Relaxed surfaces of Mn5Fe5Si6 (Amm2)

Miller indices refer to the conventional cell with roughly a = 4.7 Å, b = 11.7 Å, c = 6.9 Å. A slab's termination, or an adsorbate's site, needn't be the most stable one. Unless it was free, the lattice is the bulk crystal's, which may come from another functional.

A (010) slab with O added as an adsorbate (20 Fe, 20 Mn, 1 O and 24 Si atoms, net moment 98.9 μB), relaxed in r2SCAN with the first 32 atoms held:
65
Lattice="4.69 6.947 0 -4.69 6.947 0 0 0 24.9377" pbc="T T F"
Si 0 6.771 5.737
Si 0 13.718 5.737
Si -2.345 3.763 5.858
Si 2.345 3.763 5.858
Fe -1.167 1.779 6.371
Fe 1.167 1.779 6.371
Fe -1.167 8.726 6.371
Fe 1.167 8.726 6.371
Mn 0 4.383 6.625
Mn -2.345 6.155 6.637
Mn 2.345 6.155 6.637
Mn 0 11.33 6.625
Mn 0 0.03 8.209
Mn 0 6.977 8.209
Si 0 2.519 8.267
Fe -2.345 3.584 8.293
Fe 2.345 3.584 8.293
Si -2.345 8.047 8.269
Si 2.345 8.047 8.269
Si 0 9.466 8.267
Mn -2.345 6.033 9.608
Mn 2.345 6.033 9.608
Mn 0 4.428 9.668
Mn 0 11.375 9.668
Fe -1.167 1.771 10.268
Fe 1.167 1.771 10.268
Fe -1.167 8.718 10.268
Fe 1.167 8.718 10.268
Si -2.345 3.83 10.634
Si 2.345 3.83 10.634
Si 0 6.65 10.606
Si 0 13.597 10.606
Si 0.007 3.176 11.796
Si -2.335 7.297 11.833
Si 2.363 7.286 11.767
Si 0.013 10.109 11.825
Fe -3.524 5.244 12.21
Fe -1.164 5.241 12.236
Fe 1.159 5.249 12.205
Fe 3.515 5.223 12.188
Mn 0.031 0.974 12.75
Mn 0.012 7.876 12.782
Mn -2.326 9.532 12.81
Mn 2.356 9.484 12.781
Fe 2.233 6.933 14.023
Mn -0.03 3.545 14.102
Fe -2.414 6.957 14.215
Mn -0.066 10.504 14.168
Si -0.031 12.941 14.178
Si 2.337 4.519 14.274
Si -2.336 4.564 14.256
Si -0.02 5.997 14.312
Mn -0.655 1.102 15.335
Mn 1.959 9.334 15.305
Mn -3.013 9.174 15.523
Mn -0.388 8.169 15.552
Fe 1.154 4.935 16.211
Fe 3.565 5.747 16.166
Fe 0.977 11.483 16.223
Fe -1.567 5.845 16.271
Si -0.742 3.249 16.391
Si 1.843 7.225 16.425
Si -3.644 6.903 16.493
Si -1.225 10.445 16.503
O -0.476 4.544 17.377

A (010) slab (20 Fe, 20 Mn and 24 Si atoms, net moment 104.3 μB), relaxed in r2SCAN with the first 32 atoms held:
64
Lattice="4.69 6.947 0 -4.69 6.947 0 0 0 24.9377" pbc="T T F"
Si 0 6.771 5.737
Si 0 13.718 5.737
Si -2.345 3.763 5.858
Si 2.345 3.763 5.858
Fe -1.167 1.779 6.371
Fe 1.167 1.779 6.371
Fe -1.167 8.726 6.371
Fe 1.167 8.726 6.371
Mn 0 4.383 6.625
Mn -2.345 6.155 6.637
Mn 2.345 6.155 6.637
Mn 0 11.33 6.625
Mn 0 0.03 8.209
Mn 0 6.977 8.209
Si 0 2.519 8.267
Fe -2.345 3.584 8.293
Fe 2.345 3.584 8.293
Si -2.345 8.047 8.269
Si 2.345 8.047 8.269
Si 0 9.466 8.267
Mn -2.345 6.033 9.608
Mn 2.345 6.033 9.608
Mn 0 4.428 9.668
Mn 0 11.375 9.668
Fe -1.167 1.771 10.268
Fe 1.167 1.771 10.268
Fe -1.167 8.718 10.268
Fe 1.167 8.718 10.268
Si -2.345 3.83 10.634
Si 2.345 3.83 10.634
Si 0 6.65 10.606
Si 0 13.597 10.606
Si 0 3.176 11.829
Si -2.345 7.303 11.799
Si 2.346 7.302 11.799
Si 0 10.123 11.829
Fe -3.522 5.244 12.165
Fe -1.166 5.245 12.166
Fe 1.168 5.244 12.165
Fe 3.524 5.244 12.166
Mn 0.001 0.955 12.769
Mn 0 7.902 12.769
Mn -2.345 9.506 12.827
Mn 2.345 9.506 12.827
Fe -2.344 7.056 14.136
Fe 2.348 7.058 14.136
Mn 0.001 3.506 14.223
Si -2.345 4.573 14.162
Si 2.346 4.574 14.163
Si 0.002 5.995 14.166
Mn 0.001 10.451 14.224
Si 0.001 12.941 14.166
Mn -0.001 0.909 15.809
Mn 0 7.855 15.812
Mn -2.344 9.631 15.797
Mn 2.346 9.631 15.797
Fe -3.523 5.251 16.056
Fe -1.166 5.251 16.057
Fe 1.167 5.252 16.056
Fe 3.524 5.252 16.058
Si -2.346 7.236 16.563
Si 2.344 7.236 16.564
Si 0.003 3.298 16.688
Si 0.002 10.245 16.689
